Relaxed structures: P63/m PrBr3(10-10) on F-43m InP(110)

4 cells of PrBr3(10-10) on 6 of InP(110), with [1-210] along [1-10]; the film is strained by +4.9% and −0.6% in the plane and −1.5% along its normal. The learned potential PET-MAD placed the film on the substrate, for up to three pairs of terminations. DFT then relaxed up to 6 Å on each side of the interface, with the rest of the substrate held and the rest of the film rigid, and the same atoms of each slab alone.

The interface (72 Br, 66 In, 66 P and 24 Pr atoms), relaxed in r2SCAN+rVV10:
228
Lattice="8.3241 0 0 0 17.658 0 0 0 56" pbc="T T F"
P 2.079 4.235 6.793
P 6.241 4.235 6.793
P 2.079 10.121 6.793
P 6.241 10.121 6.793
P 2.079 16.007 6.793
P 6.241 16.007 6.793
In 4.16 5.468 7.454
In 8.322 5.468 7.454
In 4.16 11.354 7.454
In 8.322 11.354 7.454
In 4.16 17.24 7.454
In 8.322 17.24 7.454
In 2.084 2.93 9.013
In 6.246 2.93 9.013
In 2.084 8.816 9.013
In 6.246 8.816 9.013
In 2.084 14.702 9.013
In 6.246 14.702 9.013
P 0.002 1.466 9.113
P 4.164 1.466 9.113
P 0.002 7.352 9.113
P 4.164 7.352 9.113
P 0.002 13.238 9.113
P 4.164 13.238 9.113
P 2.082 4.383 11.147
P 6.244 4.383 11.147
P 2.082 10.269 11.147
P 6.244 10.269 11.147
P 2.082 16.155 11.147
P 6.244 16.155 11.147
In 0.002 5.865 11.207
In 4.164 5.865 11.207
In 0.002 11.752 11.207
In 4.164 11.752 11.207
In 0.002 17.637 11.207
In 4.164 17.637 11.207
P 0 1.472 13.253
P 4.162 1.472 13.253
In 2.081 2.943 13.253
In 6.243 2.943 13.253
P 0 7.357 13.253
P 4.162 7.357 13.253
In 2.081 8.829 13.253
In 6.243 8.829 13.253
P 0 13.243 13.253
P 4.162 13.243 13.253
In 2.081 14.715 13.253
In 6.243 14.715 13.253
In 0 0 15.334
In 4.162 0 15.334
P 2.081 4.415 15.334
P 6.243 4.415 15.334
In 0 5.886 15.334
In 4.162 5.886 15.334
P 2.081 10.3 15.334
P 6.243 10.3 15.334
In 0 11.772 15.334
In 4.162 11.772 15.334
P 2.081 16.186 15.334
P 6.243 16.186 15.334
P 0 1.472 17.415
P 4.162 1.472 17.415
In 2.081 2.943 17.415
In 6.243 2.943 17.415
P 0 7.357 17.415
P 4.162 7.357 17.415
In 2.081 8.829 17.415
In 6.243 8.829 17.415
P 0 13.243 17.415
P 4.162 13.243 17.415
In 2.081 14.715 17.415
In 6.243 14.715 17.415
In 0 0 19.496
In 4.162 0 19.496
P 2.081 4.415 19.496
P 6.243 4.415 19.496
In 0 5.886 19.496
In 4.162 5.886 19.496
P 2.081 10.3 19.496
P 6.243 10.3 19.496
In 0 11.772 19.496
In 4.162 11.772 19.496
P 2.081 16.186 19.496
P 6.243 16.186 19.496
P 0 1.472 21.578
P 4.162 1.472 21.578
In 2.081 2.943 21.578
In 6.243 2.943 21.578
P 0 7.357 21.578
P 4.162 7.357 21.578
In 2.081 8.829 21.578
In 6.243 8.829 21.578
P 0 13.243 21.578
P 4.162 13.243 21.578
In 2.081 14.715 21.578
In 6.243 14.715 21.578
In 4.176 5.841 23.597
In 8.323 5.834 23.612
P 2.089 10.3 23.648
In 0.002 11.76 23.643
In 4.179 11.764 23.645
In 0 17.651 23.639
In 4.159 17.654 23.649
P 2.091 4.39 23.665
P 6.246 4.362 23.724
P 6.253 10.267 23.704
P 2.081 16.152 23.696
P 6.243 16.166 23.665
P 4.143 7.38 25.616
P 0.015 1.547 25.695
P 4.147 1.51 25.724
P 0.03 7.33 25.675
P 4.196 13.228 25.746
In 2.085 3.014 25.841
In 6.268 8.749 25.804
In 2.065 8.846 25.755
P 0.022 13.197 25.767
In 6.287 14.711 25.792
In 6.229 2.948 25.918
In 2.103 14.705 25.853
In 0.087 17.297 27.306
In 4.088 5.653 27.415
In 4.156 11.337 27.418
In 0.061 5.634 27.528
In 0.028 11.32 27.468
In 4.213 17.343 27.466
P 6.348 16.066 27.921
P 2.087 10.018 28.005
P 6.255 10.019 28.024
P 2.11 16.048 28.019
P 2.086 4.269 28.062
P 6.232 4.441 28.05
Br 4.495 1.921 29.723
Br 4.155 7.169 29.732
Br 4.356 11.965 30.138
Br 4.375 15.782 30.491
Br 7.652 6.994 30.651
Pr 5.578 4.685 31.093
Br 7.752 2.484 31.158
Pr 5.662 9.341 31.226
Br 7.777 11.624 31.192
Br 7.796 15.864 31.436
Br 2.394 4.764 31.743
Br 2.394 9.319 31.824
Pr 5.62 0.345 31.926
Br 2.332 0.408 32.027
Br 2.297 13.688 32.104
Pr 5.653 13.747 32.076
Br 4.814 7.013 33.179
Br 4.768 2.785 33.425
Br 4.816 11.284 33.565
Pr 1.658 7.029 33.72
Pr 1.463 2.67 33.782
Br 7.764 4.954 33.777
Br 7.739 9.109 33.772
Pr 1.472 11.416 33.828
Pr 1.43 15.892 33.907
Br 4.843 15.907 33.974
Br 7.655 0.509 34.19
Br 7.665 13.607 34.262
Br 2.753 0.418 35.517
Br 2.753 4.833 35.517
Br 2.753 9.247 35.517
Br 2.753 13.662 35.517
Br 0.223 2.64 36.721
Br 0.223 7.055 36.721
Br 0.223 11.469 36.721
Br 0.223 15.884 36.721
Br 3.666 2.625 38.129
Br 3.666 7.039 38.129
Br 3.666 11.454 38.129
Br 3.666 15.868 38.129
Pr 1.509 0.422 38.413
Pr 1.509 4.836 38.413
Pr 1.509 9.251 38.413
Pr 1.509 13.665 38.413
Br 6.542 0.427 38.696
Br 6.542 4.842 38.696
Br 6.542 9.256 38.696
Br 6.542 13.671 38.696
Br 0.597 2.628 40.312
Br 0.597 7.043 40.312
Br 0.597 11.457 40.312
Br 0.597 15.872 40.312
Pr 5.63 2.633 40.596
Pr 5.63 7.047 40.596
Pr 5.63 11.462 40.596
Pr 5.63 15.876 40.596
Br 3.471 0.435 40.88
Br 3.471 4.85 40.88
Br 3.471 9.264 40.88
Br 3.471 13.679 40.88
Br 6.915 0.418 42.288
Br 6.915 4.833 42.288
Br 6.915 9.247 42.288
Br 6.915 13.662 42.288
Br 4.385 2.64 43.492
Br 4.385 7.055 43.492
Br 4.385 11.469 43.492
Br 4.385 15.884 43.492
Br 7.771 2.631 44.952
Br 7.771 7.045 44.952
Br 7.771 11.46 44.952
Br 7.771 15.874 44.952
Pr 5.63 0.427 45.224
Pr 5.63 4.842 45.224
Pr 5.63 9.256 45.224
Pr 5.63 13.671 45.224
Br 2.357 0.432 45.427
Br 2.357 4.846 45.427
Br 2.357 9.261 45.427
Br 2.357 13.675 45.427
Br 4.69 2.634 47.144
Br 4.69 7.049 47.144
Br 4.69 11.463 47.144
Br 4.69 15.878 47.144
Pr 1.489 2.64 47.374
Pr 1.489 7.054 47.374
Pr 1.489 11.469 47.374
Pr 1.489 15.883 47.374
Br 7.596 0.429 47.731
Br 7.596 4.844 47.731
Br 7.596 9.258 47.731
Br 7.596 13.673 47.731
Br 2.423 0.432 49.192
Br 2.423 4.846 49.192
Br 2.423 9.261 49.192
Br 2.423 13.675 49.192

The strained slab of P63/m PrBr3(10-10) alone (72 Br and 24 Pr atoms), relaxed in r2SCAN+rVV10:
96
Lattice="8.3241 0 0 0 17.658 0 0 0 33.6" pbc="T T F"
Br 4.791 2.623 7.179
Br 4.791 7.037 7.179
Br 4.791 11.451 7.179
Br 4.791 15.866 7.179
Br 7.921 2.623 8.601
Br 7.921 7.037 8.601
Br 7.921 11.452 8.601
Br 7.921 15.866 8.601
Pr 5.712 0.415 8.995
Pr 5.712 4.83 8.994
Pr 5.712 9.244 8.994
Pr 5.712 13.659 8.995
Br 2.515 0.414 9.179
Br 2.514 4.829 9.179
Br 2.515 9.243 9.179
Br 2.515 13.658 9.179
Br 4.841 2.622 10.911
Br 4.841 7.036 10.911
Br 4.841 11.451 10.911
Br 4.841 15.865 10.911
Pr 1.561 2.621 11.085
Pr 1.561 7.036 11.085
Pr 1.561 11.45 11.085
Pr 1.561 15.865 11.085
Br 7.752 0.416 11.362
Br 7.752 4.83 11.362
Br 7.752 9.245 11.362
Br 7.752 13.659 11.362
Br 2.801 0.41 12.808
Br 2.801 4.825 12.808
Br 2.801 9.239 12.808
Br 2.801 13.654 12.808
Br 0.271 2.632 14.012
Br 0.271 7.046 14.012
Br 0.271 11.461 14.012
Br 0.271 15.876 14.012
Br 3.714 2.617 15.42
Br 3.714 7.031 15.42
Br 3.714 11.446 15.42
Br 3.714 15.86 15.42
Pr 1.557 0.414 15.704
Pr 1.557 4.828 15.704
Pr 1.557 9.243 15.704
Pr 1.557 13.657 15.704
Br 6.59 0.419 15.988
Br 6.59 4.834 15.988
Br 6.59 9.248 15.988
Br 6.59 13.663 15.988
Br 0.645 2.62 17.604
Br 0.645 7.035 17.604
Br 0.645 11.449 17.604
Br 0.645 15.864 17.604
Pr 5.678 2.625 17.888
Pr 5.678 7.039 17.888
Pr 5.678 11.454 17.888
Pr 5.678 15.868 17.888
Br 3.519 0.427 18.172
Br 3.519 4.842 18.172
Br 3.519 9.256 18.172
Br 3.519 13.671 18.172
Br 6.963 0.41 19.579
Br 6.963 4.825 19.579
Br 6.963 9.239 19.579
Br 6.963 13.654 19.579
Br 4.433 2.632 20.784
Br 4.433 7.046 20.784
Br 4.433 11.461 20.784
Br 4.433 15.876 20.784
Br 7.819 2.622 22.244
Br 7.819 7.037 22.244
Br 7.819 11.451 22.244
Br 7.819 15.866 22.244
Pr 5.678 0.419 22.516
Pr 5.678 4.834 22.516
Pr 5.678 9.248 22.516
Pr 5.678 13.663 22.516
Br 2.405 0.423 22.719
Br 2.405 4.838 22.719
Br 2.405 9.253 22.719
Br 2.405 13.667 22.719
Br 4.738 2.626 24.436
Br 4.738 7.041 24.436
Br 4.738 11.455 24.436
Br 4.738 15.87 24.436
Pr 1.537 2.631 24.665
Pr 1.537 7.046 24.665
Pr 1.537 11.46 24.665
Pr 1.537 15.875 24.665
Br 7.644 0.421 25.023
Br 7.644 4.835 25.023
Br 7.644 9.25 25.023
Br 7.644 13.665 25.023
Br 2.471 0.424 26.483
Br 2.471 4.838 26.483
Br 2.471 9.253 26.483
Br 2.471 13.667 26.483
